Relaxed surfaces of YCsAgTe3 (Cmcm)

Miller indices refer to the conventional cell with roughly a = 4.3 Å, b = 17.2 Å, c = 11.6 Å. A slab's termination, or an adsorbate's site, needn't be the most stable one. Unless it was free, the lattice is the bulk crystal's, which may come from another functional.

A (010) slab (4 Ag, 4 Cs, 12 Te and 4 Y atoms), relaxed in r2SCAN+rVV10:
24
Lattice="4.2549 0 0 0 11.4287 0 0 0 33.7482" pbc="T T F"
Cs 0 8.572 8.545
Te 2.127 6.231 10.4
Te 2.127 10.912 10.4
Te 0 2.857 11.266
Ag 2.127 8.572 11.893
Y 0 0.031 12.555
Y 0 5.684 12.555
Ag 2.127 2.857 13.097
Te 0 8.572 13.705
Te 2.127 0.576 14.681
Te 2.127 5.139 14.681
Cs 0 2.857 16.887
Cs 2.127 8.572 16.861
Te 0 6.29 19.067
Te 0 10.853 19.067
Te 2.127 2.857 20.043
Ag 0 8.572 20.651
Y 2.127 5.745 21.193
Y 2.127 11.398 21.193
Ag 0 2.857 21.856
Te 2.127 8.572 22.482
Te 0 0.517 23.348
Te 0 5.198 23.348
Cs 2.127 2.857 25.203

A (110) slab (6 Ag, 6 Cs, 18 Te and 6 Y atoms), relaxed in r2SCAN+rVV10 with the first 15 atoms held:
36
Lattice="8.9402 0 0 0 11.4287 0 0 0 28.2575" pbc="T T F"
Cs 3.205 8.572 11.802
Te 5.329 0.534 12.323
Te 5.329 5.18 12.323
Ag 6.784 2.857 12.679
Ag 8.059 8.572 12.991
Te 0.573 6.248 13.348
Te 0.573 10.895 13.348
Cs 2.698 2.857 13.868
Te 5.783 8.572 14.624
Y 6.915 0 14.902
Y 6.915 5.714 14.902
Te 8.048 2.857 15.179
Cs 2.193 8.572 15.935
Te 4.317 0.534 16.455
Te 4.317 5.18 16.455
Te 7.657 0.361 7.76
Te 7.657 5.353 7.76
Ag 7.934 2.857 8.74
Te 1.229 6.107 8.694
Te 1.229 11.036 8.694
Ag 0.266 8.572 9.298
Cs 3.77 2.857 9.496
Te 6.745 8.572 10.498
Y 7.933 5.719 10.841
Y 7.933 11.424 10.841
Te 0.213 2.857 11.191
Ag 5.839 2.857 16.939
Ag 6.922 8.572 17.205
Te 8.507 6.246 17.606
Te 8.507 10.897 17.606
Cs 1.403 2.857 18.12
Y 5.915 0.017 18.805
Y 5.915 5.698 18.805
Te 5.142 8.572 19.592
Te 6.182 2.857 19.833
Cs 1.118 8.572 20.075

A (152) slab (10 Ag, 10 Cs, 30 Te and 10 Y atoms), relaxed in r2SCAN+rVV10 with the first 16 atoms held:
60
Lattice="13.7314 0 0 6.5922 12.6323 0 0 0 27.3334" pbc="T T F"
Te 6.853 2.077 11.752
Cs 14.828 10.919 11.84
Te 11.268 0.24 13.147
Cs 9.885 4.029 13.059
Ag 18.808 10.276 13.207
Te 7.877 10.248 13.267
Te 14.564 7.522 13.602
Y 0.547 0.585 13.667
Te 6.853 6.28 13.732
Y 3.843 6.901 13.667
Ag 2.61 3.527 14.126
Te 13.541 3.555 14.067
Te 3.557 0.93 14.187
Cs 11.532 9.773 14.275
Cs 6.589 2.883 15.493
Te 14.564 11.726 15.581
Te 8.681 0.795 7.827
Te 13.419 9.707 8.144
Te 4.365 1.785 8.18
Cs 16.584 6.972 8.256
Te 7.735 9.727 8.611
Ag 12.593 12.25 8.706
Y 6.959 2.926 8.96
Te 6.381 5.867 9.049
Te 10.14 2.908 9.052
Y 10.628 9.387 9.133
Cs 18.466 11.997 9.332
Ag 9.046 5.402 9.475
Cs 13.258 4.932 10.588
Te 0.876 1.349 10.711
Ag 8.364 11.363 10.756
Te 10.302 7.207 11.094
Te 11.16 11.471 11.088
Y 3.831 1.798 11.239
Y 7.227 7.999 11.161
Te 17.946 8.692 11.17
Te 3.114 4.746 11.59
Ag 5.947 4.727 11.628
Ag 15.471 9.075 15.706
Te 18.304 9.056 15.744
Y 17.587 12.004 16.095
Te 10.258 2.331 16.246
Te 3.472 5.11 16.164
Y 14.19 5.803 16.173
Te 11.116 6.595 16.239
Ag 13.054 2.439 16.577
Te 6.811 12.454 16.622
Cs 8.16 8.87 16.745
Ag 12.372 8.401 17.859
Cs 2.952 1.805 18.002
Y 10.79 4.415 18.201
Te 15.036 7.935 18.284
Te 11.277 10.895 18.281
Y 14.459 10.876 18.373
Ag 8.824 1.552 18.627
Te 13.683 4.075 18.722
Cs 4.833 6.83 19.078
Te 7.999 4.095 19.19
Te 17.052 12.017 19.153
Te 6.145 0.375 19.506

A (131) slab (8 Ag, 8 Cs, 24 Te and 8 Y atoms), relaxed in r2SCAN+rVV10 with the first 22 atoms held:
48
Lattice="10.7766 0 0 2.5199 11.9319 0 0 0 28.9419" pbc="T T F"
Ag 7.525 6.621 12.094
Te 8.732 4.141 12.276
Te 6.676 0.568 12.383
Cs 10.495 0.52 12.542
Y 5.737 3.503 12.542
Cs 11.756 6.486 12.543
Te 4.797 6.438 12.702
Te 2.741 2.866 12.809
Ag 3.948 0.386 12.991
Te 8.732 8.591 13.611
Y 5.737 8.977 14.184
Te 2.741 9.362 14.758
Ag 5.005 5.636 15.377
Te 6.213 3.156 15.56
Te 6.676 11.515 15.667
Y 3.217 2.518 15.826
Cs 9.236 5.501 15.827
Cs 10.495 11.467 15.826
Te 2.277 5.453 15.986
Te 10.998 1.881 16.093
Ag 3.948 11.332 16.275
Te 6.213 7.606 16.895
Te 9.736 2.375 8.382
Te 9.941 11.143 8.39
Te 11.352 4.743 8.812
Cs 3.812 7.163 9.109
Cs 2.599 1.418 9.16
Ag 10.231 7.226 9.194
Te 7.506 7.564 9.249
Te 5.458 3.67 9.404
Y 8.233 4.69 9.458
Ag 7.164 1.538 9.799
Te 11.455 9.529 10.052
Y 8.394 9.926 10.964
Te 5.387 10.327 11.382
Y 3.248 8.025 17.436
Te 10.862 8.349 17.997
Ag 2.341 4.592 18.66
Te 3.476 2.103 18.888
Y 0.451 1.48 18.976
Te 4.094 10.539 19.019
Ag 12.158 10.442 19.128
Cs 6.557 4.219 19.195
Cs 7.815 10.587 19.173
Te 8.403 0.804 19.724
Te 10.425 4.35 19.723
Te 3.648 6.586 20.197
Y 11.605 6.854 20.323

A (011) slab (6 Ag, 6 Cs, 18 Te and 6 Y atoms), relaxed in r2SCAN+rVV10:
36
Lattice="4.2549 0 0 0 20.7899 0 0 0 31.4217" pbc="T T F"
Ag 0 5.147 8.616
Te 2.127 6.734 8.975
Te 0 2.608 9.438
Te 2.127 12.495 10.1
Cs 0 9.313 10.943
Y 2.127 4.274 10.988
Y 0 14.498 11.034
Cs 0 19.722 11.018
Te 2.127 16.63 11.25
Te 2.127 1.632 12.698
Te 0 5.694 12.681
Ag 2.127 12.368 12.874
Ag 0 3.139 13.713
Te 0 13.864 13.94
Te 2.127 9.869 14.071
Te 0 19.682 14.949
Cs 2.127 16.551 15.542
Y 2.127 0.971 15.711
Y 0 11.366 15.711
Cs 2.127 6.181 15.88
Te 0 3.05 16.472
Te 2.127 12.863 17.35
Te 0 8.868 17.481
Ag 0 19.592 17.708
Ag 2.127 10.364 18.548
Te 2.127 0.31 18.724
Te 0 17.038 18.741
Te 2.127 6.102 20.172
Cs 0 3.01 20.404
Y 0 8.234 20.388
Y 2.127 18.458 20.433
Cs 0 13.419 20.479
Te 2.127 10.236 21.321
Te 0 20.124 21.984
Te 2.127 15.998 22.446
Ag 0 17.585 22.806

A (130) slab (8 Ag, 8 Cs, 24 Te and 8 Y atoms), relaxed in r2SCAN+rVV10 with the first 20 atoms held:
48
Lattice="10.7766 0 0 0 11.4287 0 0 0 29.3166" pbc="T T F"
Te 2.277 8.572 12.254
Te 6.213 6.248 12.506
Te 6.213 10.895 12.506
Y 3.217 0 12.944
Y 3.217 5.714 12.944
Te 0.221 0.534 13.383
Te 0.221 5.18 13.383
Te 4.156 2.857 13.635
Cs 7.975 2.857 13.801
Ag 1.428 2.857 14.27
Ag 2.486 8.572 15.047
Cs 6.716 8.572 15.516
Te 10.534 8.572 15.682
Te 3.693 6.248 15.934
Te 3.693 10.895 15.934
Y 0.697 0 16.373
Y 0.697 5.714 16.373
Te 8.478 0.534 16.811
Te 8.478 5.18 16.811
Te 1.637 2.857 17.063
Cs 1.068 8.572 8.497
Ag 7.534 8.572 8.599
Te 4.832 8.572 8.728
Te 8.766 6.215 8.816
Te 8.766 10.928 8.816
Y 5.906 5.781 9.638
Y 5.906 11.362 9.638
Te 6.698 2.857 9.84
Te 2.904 0.551 9.895
Te 2.904 5.164 9.895
Cs 10.59 2.857 10.121
Ag 4.08 2.857 10.823
Ag 5.01 8.572 11.568
Cs 9.265 8.572 12.038
Cs 5.426 2.857 17.278
Ag 9.68 2.857 17.749
Ag 10.611 8.572 18.493
Cs 4.101 8.572 19.195
Te 1.01 6.265 19.422
Te 1.01 10.878 19.422
Te 7.993 8.572 19.476
Y 8.785 0.066 19.678
Y 8.785 5.648 19.678
Te 5.924 0.501 20.501
Te 5.924 5.214 20.501
Te 9.858 2.857 20.589
Ag 7.157 2.857 20.717
Cs 2.846 2.857 20.819

A (010) slab (8 Ag, 8 Cs, 24 Te and 8 Y atoms), relaxed in r2SCAN+rVV10:
48
Lattice="8.5097 0 0 0 11.4287 0 0 0 33.7482" pbc="T T F"
Cs 2.138 8.572 8.475
Cs 8.428 2.857 8.573
Te 4.288 6.261 10.381
Te 8.483 6.252 10.369
Te 4.288 10.883 10.381
Te 8.483 10.891 10.369
Te 2.237 2.857 11.334
Te 6.258 2.857 11.393
Ag 4.264 8.572 11.884
Ag 8.495 8.572 11.884
Y 2.133 0.004 12.52
Y 2.133 5.711 12.52
Y 6.379 0.004 12.556
Y 6.379 5.711 12.556
Ag 0.019 2.857 13.077
Ag 4.221 2.857 13.294
Te 2.126 8.572 13.693
Te 6.382 8.572 13.712
Te 4.237 0.501 14.71
Te 0.016 0.573 14.659
Te 0.016 5.142 14.659
Te 4.237 5.213 14.71
Cs 2.134 2.857 16.889
Cs 6.375 2.857 16.863
Cs 4.262 8.572 16.886
Cs 8.503 8.572 16.859
Te 6.4 6.215 19.038
Te 6.4 10.928 19.038
Te 2.111 6.287 19.089
Te 2.111 10.856 19.089
Te 4.256 2.857 20.036
Te 0.001 2.857 20.055
Ag 6.417 8.572 20.454
Ag 2.109 8.572 20.672
Y 4.259 5.718 21.193
Y 8.504 5.718 21.228
Y 4.259 11.425 21.193
Y 8.504 11.425 21.228
Ag 2.142 2.857 21.864
Ag 6.373 2.857 21.864
Te 4.379 8.572 22.355
Te 8.4 8.572 22.414
Te 2.154 0.537 23.379
Te 6.349 0.546 23.368
Te 2.154 5.177 23.379
Te 6.349 5.168 23.368
Cs 2.209 8.572 25.175
Cs 8.5 2.857 25.273
